Relaxed structures from a DFT study of CH3CH2CH3 adsorbed on Si-terminated PtSi(011) (axes b < a < c)

They can include metastable forms and reference structures, such as a clean host or a free molecule. Learned potentials proposed many of the starting structures, and made any amorphous part.

A slab (C3H8Pt48Si48), relaxed in rev-vdW-DF2 with the first 48 atoms held:
107
Lattice="13.2958 0 0 -5.9615 11.8844 0 0 0 25" pbc="T T F"
Si 6.135 1.099 6
Si 12.101 1.52 6
Si 1.321 4.07 6
Si 7.286 4.491 6
Si -3.494 7.041 6
Si 2.472 7.462 6
Si 4.988 10.012 6
Si -2.342 10.433 6
Pt 3.877 0.831 6.859
Pt 8.06 2.352 6.859
Pt -0.938 3.802 6.859
Pt 3.245 5.323 6.859
Pt 7.544 6.773 6.859
Pt -1.569 8.294 6.859
Pt 2.729 9.744 6.859
Pt 6.912 11.265 6.859
Pt 10.164 0.376 7.21
Pt 1.167 1.826 7.21
Pt 5.35 3.347 7.21
Pt 9.648 4.797 7.21
Pt 0.535 6.318 7.21
Pt 4.834 7.768 7.21
Pt -4.279 9.289 7.21
Pt 0.019 10.739 7.21
Si 7.906 0.108 8.069
Si 10.422 2.658 8.069
Si 3.091 3.079 8.069
Si 5.607 5.629 8.069
Si -1.723 6.051 8.069
Si 0.793 8.601 8.069
Si 6.758 9.022 8.069
Si -4.021 11.572 8.069
Si 4.608 0.151 9.099
Si 7.124 2.701 9.099
Si -0.206 3.122 9.099
Si 2.31 5.672 9.099
Si 8.275 6.093 9.099
Si -2.505 8.643 9.099
Si 3.461 9.065 9.099
Si 5.977 11.615 9.099
Pt 0.567 0.984 9.958
Pt 4.866 2.433 9.958
Pt 9.049 3.955 9.958
Pt 0.051 5.405 9.958
Pt 4.234 6.926 9.958
Pt 8.533 8.376 9.958
Pt -0.58 9.897 9.958
Pt 3.719 11.347 9.958
Pt 6.953 0.474 10.267
Pt 11.175 1.97 10.266
Pt 2.139 3.445 10.264
Pt 6.361 4.941 10.266
Pt -2.676 6.416 10.266
Pt 1.547 7.913 10.266
Pt 5.805 9.387 10.266
Pt -3.268 10.884 10.266
Si 2.845 1.302 11.119
Si 8.944 1.641 11.121
Si -1.97 4.273 11.119
Si 4.129 4.612 11.119
Si 6.511 7.244 11.121
Si -0.685 7.583 11.12
Si 1.697 10.215 11.121
Si 7.796 10.554 11.12
Si -0.437 1.228 12.289
Si 5.535 1.646 12.288
Si 8.045 4.198 12.289
Si 0.719 4.617 12.289
Si 3.231 7.169 12.289
Si 9.199 7.589 12.288
Si -1.582 10.141 12.288
Si 4.386 10.56 12.289
Pt 1.546 2.428 13.044
Pt 5.72 3.956 13.049
Pt 10.025 5.402 13.047
Pt 0.905 6.928 13.046
Pt 5.212 8.372 13.048
Pt -3.909 9.899 13.048
Pt 0.399 11.343 13.049
Pt 10.534 0.985 13.05
Pt 3.578 0.428 13.197
Pt 7.836 1.905 13.2
Pt -1.24 3.401 13.198
Pt 3.021 4.874 13.196
Pt 7.243 6.372 13.199
Pt -1.795 7.849 13.197
Pt 2.43 9.342 13.2
Pt 6.688 10.817 13.2
Si 1.297 0.171 14.159
Si 3.817 2.718 14.162
Si 9.777 3.145 14.167
Si -1.005 5.696 14.158
Si 4.962 6.115 14.165
Si 7.481 8.663 14.165
Si 0.148 9.085 14.166
Si 2.668 11.634 14.164
H 0.538 3.228 15.895
H 2.527 4.631 16.585
H 1.014 5.554 16.69
H 2.484 2.049 16.982
C 0.771 3.396 16.963
C 1.559 4.694 17.11
H 0.942 1.257 17.39
C 1.523 2.184 17.508
H -0.203 3.491 17.472
H 1.771 4.914 18.169
H 1.752 2.305 18.579

A slab (C3H8Pt48Si48), relaxed in rev-vdW-DF2 with the first 48 atoms held:
107
Lattice="13.2958 0 0 -5.9615 11.8844 0 0 0 25" pbc="T T F"
Si 6.135 1.099 6
Si 12.101 1.52 6
Si 1.321 4.07 6
Si 7.286 4.491 6
Si -3.494 7.041 6
Si 2.472 7.462 6
Si 4.988 10.012 6
Si -2.342 10.433 6
Pt 3.877 0.831 6.859
Pt 8.06 2.352 6.859
Pt -0.938 3.802 6.859
Pt 3.245 5.323 6.859
Pt 7.544 6.773 6.859
Pt -1.569 8.294 6.859
Pt 2.729 9.744 6.859
Pt 6.912 11.265 6.859
Pt 10.164 0.376 7.21
Pt 1.167 1.826 7.21
Pt 5.35 3.347 7.21
Pt 9.648 4.797 7.21
Pt 0.535 6.318 7.21
Pt 4.834 7.768 7.21
Pt -4.279 9.289 7.21
Pt 0.019 10.739 7.21
Si 7.906 0.108 8.069
Si 10.422 2.658 8.069
Si 3.091 3.079 8.069
Si 5.607 5.629 8.069
Si -1.723 6.051 8.069
Si 0.793 8.601 8.069
Si 6.758 9.022 8.069
Si -4.021 11.572 8.069
Si 4.608 0.151 9.099
Si 7.124 2.701 9.099
Si -0.206 3.122 9.099
Si 2.31 5.672 9.099
Si 8.275 6.093 9.099
Si -2.505 8.643 9.099
Si 3.461 9.065 9.099
Si 5.977 11.615 9.099
Pt 0.567 0.984 9.958
Pt 4.866 2.433 9.958
Pt 9.049 3.955 9.958
Pt 0.051 5.405 9.958
Pt 4.234 6.926 9.958
Pt 8.533 8.376 9.958
Pt -0.58 9.897 9.958
Pt 3.719 11.347 9.958
Pt 6.953 0.474 10.266
Pt 11.175 1.97 10.267
Pt 2.139 3.445 10.266
Pt 6.361 4.941 10.266
Pt -2.676 6.415 10.265
Pt 1.547 7.914 10.263
Pt 5.806 9.387 10.266
Pt -3.268 10.884 10.266
Si 2.844 1.302 11.121
Si 8.944 1.64 11.121
Si -1.969 4.273 11.122
Si 4.129 4.613 11.118
Si 6.512 7.244 11.119
Si -0.687 7.584 11.119
Si 1.698 10.216 11.12
Si 7.796 10.555 11.121
Si -0.435 1.229 12.29
Si 5.536 1.646 12.288
Si 8.047 4.198 12.288
Si 0.719 4.617 12.289
Si 3.231 7.171 12.288
Si 9.201 7.59 12.288
Si -1.583 10.142 12.288
Si 4.387 10.561 12.289
Pt 10.535 0.985 13.05
Pt 5.721 3.956 13.049
Pt 10.027 5.402 13.047
Pt 0.903 6.93 13.037
Pt 5.213 8.373 13.047
Pt -3.91 9.899 13.049
Pt 0.399 11.344 13.048
Pt 1.547 2.43 13.05
Pt 3.578 0.429 13.199
Pt 7.837 1.904 13.201
Pt -1.236 3.401 13.202
Pt 3.021 4.875 13.195
Pt 7.246 6.372 13.197
Pt -1.795 7.848 13.2
Pt 2.429 9.344 13.198
Pt 6.689 10.819 13.2
Si 1.296 0.174 14.166
Si 3.819 2.719 14.161
Si 9.778 3.145 14.164
Si -1.001 5.694 14.163
Si 4.967 6.116 14.157
Si 7.482 8.663 14.164
Si 0.147 9.087 14.163
Si 2.668 11.633 14.165
H 1.843 5.249 15.858
H 3.091 7.335 16.493
H 1.341 7.569 16.696
H 4.113 4.957 16.936
C 2.002 5.496 16.926
C 2.209 7.001 17.067
H 3.024 3.604 17.328
H 1.076 5.194 17.444
C 3.18 4.686 17.46
H 2.372 7.283 18.119
H 3.34 4.876 18.532

A slab (C3H8Pt48Si48), relaxed in rev-vdW-DF2 with the first 48 atoms held:
107
Lattice="13.2958 0 0 -5.9615 11.8844 0 0 0 25" pbc="T T F"
Si 6.135 1.099 6
Si 12.101 1.52 6
Si 1.321 4.07 6
Si 7.286 4.491 6
Si -3.494 7.041 6
Si 2.472 7.462 6
Si 4.988 10.012 6
Si -2.342 10.433 6
Pt 3.877 0.831 6.859
Pt 8.06 2.352 6.859
Pt -0.938 3.802 6.859
Pt 3.245 5.323 6.859
Pt 7.544 6.773 6.859
Pt -1.569 8.294 6.859
Pt 2.729 9.744 6.859
Pt 6.912 11.265 6.859
Pt 10.164 0.376 7.21
Pt 1.167 1.826 7.21
Pt 5.35 3.347 7.21
Pt 9.648 4.797 7.21
Pt 0.535 6.318 7.21
Pt 4.834 7.768 7.21
Pt -4.279 9.289 7.21
Pt 0.019 10.739 7.21
Si 7.906 0.108 8.069
Si 10.422 2.658 8.069
Si 3.091 3.079 8.069
Si 5.607 5.629 8.069
Si -1.723 6.051 8.069
Si 0.793 8.601 8.069
Si 6.758 9.022 8.069
Si -4.021 11.572 8.069
Si 4.608 0.151 9.099
Si 7.124 2.701 9.099
Si -0.206 3.122 9.099
Si 2.31 5.672 9.099
Si 8.275 6.093 9.099
Si -2.505 8.643 9.099
Si 3.461 9.065 9.099
Si 5.977 11.615 9.099
Pt 0.567 0.984 9.958
Pt 4.866 2.433 9.958
Pt 9.049 3.955 9.958
Pt 0.051 5.405 9.958
Pt 4.234 6.926 9.958
Pt 8.533 8.376 9.958
Pt -0.58 9.897 9.958
Pt 3.719 11.347 9.958
Pt 6.953 0.474 10.266
Pt 11.175 1.971 10.266
Pt 2.138 3.445 10.266
Pt 6.361 4.941 10.267
Pt -2.675 6.416 10.263
Pt 1.547 7.913 10.267
Pt 5.805 9.387 10.265
Pt -3.268 10.884 10.265
Si 2.845 1.302 11.121
Si 8.943 1.641 11.121
Si -1.969 4.273 11.119
Si 4.129 4.612 11.121
Si 6.512 7.244 11.12
Si -0.685 7.583 11.118
Si 1.697 10.215 11.12
Si 7.795 10.555 11.119
Si -0.436 1.228 12.288
Si 5.533 1.647 12.288
Si 8.044 4.199 12.29
Si 0.72 4.617 12.288
Si 3.23 7.17 12.288
Si 9.199 7.588 12.288
Si -1.583 10.141 12.288
Si 4.384 10.562 12.288
Pt 10.533 0.986 13.049
Pt 1.545 2.429 13.048
Pt 10.028 5.4 13.038
Pt 0.905 6.927 13.05
Pt 5.21 8.374 13.045
Pt -3.91 9.901 13.043
Pt 0.397 11.344 13.048
Pt 5.72 3.956 13.05
Pt 3.577 0.43 13.2
Pt 7.835 1.905 13.2
Pt -1.237 3.4 13.199
Pt 3.021 4.876 13.2
Pt 7.243 6.372 13.201
Pt -1.794 7.846 13.196
Pt 2.428 9.343 13.199
Pt 6.686 10.82 13.198
Si 1.295 0.172 14.165
Si 3.814 2.721 14.164
Si 9.777 3.146 14.165
Si -0.997 5.689 14.162
Si 4.962 6.117 14.166
Si 7.474 8.666 14.156
Si 0.148 9.086 14.164
Si 2.666 11.635 14.164
H -3.189 7.966 15.791
H 10.12 5.561 16.581
H 8.475 6.232 16.561
C -3.245 7.719 16.869
C 9.464 6.322 17.038
H -1.152 7.14 17.025
H -3.925 8.468 17.311
H -1.444 8.868 17.337
C -1.855 7.857 17.483
H 9.351 6.064 18.103
H -1.874 7.651 18.564

A slab (C3H8Pt48Si48), relaxed in rev-vdW-DF2 with the first 48 atoms held:
107
Lattice="13.2958 0 0 -5.9615 11.8844 0 0 0 25" pbc="T T F"
Si 6.135 1.099 6
Si 12.101 1.52 6
Si 1.321 4.07 6
Si 7.286 4.491 6
Si -3.494 7.041 6
Si 2.472 7.462 6
Si 4.988 10.012 6
Si -2.342 10.433 6
Pt 3.877 0.831 6.859
Pt 8.06 2.352 6.859
Pt -0.938 3.802 6.859
Pt 3.245 5.323 6.859
Pt 7.544 6.773 6.859
Pt -1.569 8.294 6.859
Pt 2.729 9.744 6.859
Pt 6.912 11.265 6.859
Pt 10.164 0.376 7.21
Pt 1.167 1.826 7.21
Pt 5.35 3.347 7.21
Pt 9.648 4.797 7.21
Pt 0.535 6.318 7.21
Pt 4.834 7.768 7.21
Pt -4.279 9.289 7.21
Pt 0.019 10.739 7.21
Si 7.906 0.108 8.069
Si 10.422 2.658 8.069
Si 3.091 3.079 8.069
Si 5.607 5.629 8.069
Si -1.723 6.051 8.069
Si 0.793 8.601 8.069
Si 6.758 9.022 8.069
Si -4.021 11.572 8.069
Si 4.608 0.151 9.099
Si 7.124 2.701 9.099
Si -0.206 3.122 9.099
Si 2.31 5.672 9.099
Si 8.275 6.093 9.099
Si -2.505 8.643 9.099
Si 3.461 9.065 9.099
Si 5.977 11.615 9.099
Pt 0.567 0.984 9.958
Pt 4.866 2.433 9.958
Pt 9.049 3.955 9.958
Pt 0.051 5.405 9.958
Pt 4.234 6.926 9.958
Pt 8.533 8.376 9.958
Pt -0.58 9.897 9.958
Pt 3.719 11.347 9.958
Pt 6.953 0.474 10.266
Pt 11.176 1.97 10.266
Pt 2.139 3.444 10.266
Pt 6.361 4.942 10.265
Pt -2.676 6.416 10.267
Pt 1.546 7.913 10.266
Pt 5.806 9.387 10.266
Pt -3.268 10.884 10.267
Si 2.845 1.302 11.122
Si 8.945 1.641 11.117
Si -1.97 4.273 11.12
Si 4.128 4.613 11.118
Si 6.513 7.245 11.12
Si -0.686 7.583 11.121
Si 1.697 10.216 11.121
Si 7.796 10.554 11.121
Si -0.434 1.227 12.289
Si 5.533 1.646 12.29
Si 8.046 4.199 12.288
Si 0.72 4.618 12.288
Si 3.229 7.172 12.286
Si 9.2 7.589 12.289
Si -1.583 10.142 12.289
Si 4.387 10.56 12.288
Pt 10.537 0.985 13.049
Pt 1.546 2.43 13.05
Pt 5.72 3.957 13.04
Pt 10.027 5.401 13.049
Pt 0.904 6.928 13.049
Pt 5.212 8.373 13.048
Pt -3.909 9.898 13.049
Pt 0.398 11.343 13.05
Pt 3.578 0.43 13.201
Pt 7.836 1.901 13.192
Pt -1.235 3.4 13.197
Pt 3.02 4.876 13.197
Pt 7.244 6.372 13.199
Pt -1.794 7.847 13.2
Pt 2.429 9.344 13.199
Pt 6.689 10.817 13.201
Si 1.296 0.174 14.164
Si 3.815 2.724 14.167
Si 9.781 3.143 14.158
Si -1 5.692 14.165
Si 4.959 6.117 14.151
Si 7.482 8.662 14.167
Si 0.148 9.088 14.164
Si 2.669 11.634 14.165
H 7.316 4.118 15.995
H 6.104 1.952 16.409
H 7.827 1.789 16.808
H 4.919 4.254 16.799
C 7.042 3.821 17.024
C 6.896 2.303 17.091
C 5.768 4.551 17.438
H 5.879 5.644 17.364
H 7.88 4.144 17.666
H 6.626 1.975 18.108
H 5.491 4.312 18.477

A slab (C3H8Pt48Si48), relaxed in rev-vdW-DF2 with the first 48 atoms held:
107
Lattice="13.2958 0 0 -5.9615 11.8844 0 0 0 25" pbc="T T F"
Si 6.135 1.099 6
Si 12.101 1.52 6
Si 1.321 4.07 6
Si 7.286 4.491 6
Si -3.494 7.041 6
Si 2.472 7.462 6
Si 4.988 10.012 6
Si -2.342 10.433 6
Pt 3.877 0.831 6.859
Pt 8.06 2.352 6.859
Pt -0.938 3.802 6.859
Pt 3.245 5.323 6.859
Pt 7.544 6.773 6.859
Pt -1.569 8.294 6.859
Pt 2.729 9.744 6.859
Pt 6.912 11.265 6.859
Pt 10.164 0.376 7.21
Pt 1.167 1.826 7.21
Pt 5.35 3.347 7.21
Pt 9.648 4.797 7.21
Pt 0.535 6.318 7.21
Pt 4.834 7.768 7.21
Pt -4.279 9.289 7.21
Pt 0.019 10.739 7.21
Si 7.906 0.108 8.069
Si 10.422 2.658 8.069
Si 3.091 3.079 8.069
Si 5.607 5.629 8.069
Si -1.723 6.051 8.069
Si 0.793 8.601 8.069
Si 6.758 9.022 8.069
Si -4.021 11.572 8.069
Si 4.608 0.151 9.099
Si 7.124 2.701 9.099
Si -0.206 3.122 9.099
Si 2.31 5.672 9.099
Si 8.275 6.093 9.099
Si -2.505 8.643 9.099
Si 3.461 9.065 9.099
Si 5.977 11.615 9.099
Pt 0.567 0.984 9.958
Pt 4.866 2.433 9.958
Pt 9.049 3.955 9.958
Pt 0.051 5.405 9.958
Pt 4.234 6.926 9.958
Pt 8.533 8.376 9.958
Pt -0.58 9.897 9.958
Pt 3.719 11.347 9.958
Pt 6.952 0.473 10.265
Pt 11.175 1.971 10.264
Pt 2.139 3.445 10.267
Pt 6.361 4.942 10.266
Pt -2.676 6.416 10.266
Pt 1.547 7.913 10.266
Pt 5.806 9.387 10.264
Pt -3.267 10.883 10.266
Si 2.844 1.302 11.121
Si 8.942 1.641 11.119
Si -1.97 4.273 11.121
Si 4.129 4.612 11.121
Si 6.511 7.244 11.121
Si -0.685 7.583 11.121
Si 1.697 10.215 11.119
Si 7.798 10.554 11.116
Si -0.436 1.227 12.288
Si 5.532 1.648 12.289
Si 8.045 4.199 12.289
Si 0.719 4.617 12.289
Si 3.231 7.169 12.29
Si 9.202 7.587 12.288
Si -1.583 10.14 12.289
Si 4.384 10.558 12.288
Pt 10.533 0.985 13.042
Pt 1.544 2.429 13.049
Pt 5.719 3.957 13.049
Pt 10.027 5.4 13.049
Pt 0.905 6.926 13.05
Pt 5.213 8.371 13.046
Pt -3.909 9.898 13.048
Pt 0.396 11.344 13.046
Pt 3.576 0.429 13.199
Pt 7.834 1.905 13.199
Pt -1.238 3.4 13.2
Pt 3.021 4.875 13.2
Pt 7.244 6.371 13.2
Pt -1.793 7.846 13.2
Pt 2.427 9.341 13.198
Pt 6.687 10.816 13.19
Si 1.294 0.171 14.164
Si 3.814 2.72 14.164
Si 9.778 3.142 14.166
Si -0.999 5.69 14.164
Si 4.962 6.116 14.168
Si 7.484 8.663 14.158
Si 0.148 9.086 14.166
Si 2.661 11.634 14.159
H 11.294 0.118 16.066
H 4.53 9.511 16.107
H 6.905 10.132 16.703
C 4.901 9.45 17.143
C 5.681 11.868 17.104
H 12.491 0.667 17.258
H 5.193 8.405 17.33
C 6.065 10.413 17.365
H 10.825 0.302 17.77
H 4.058 9.689 17.81
H 6.446 10.306 18.394
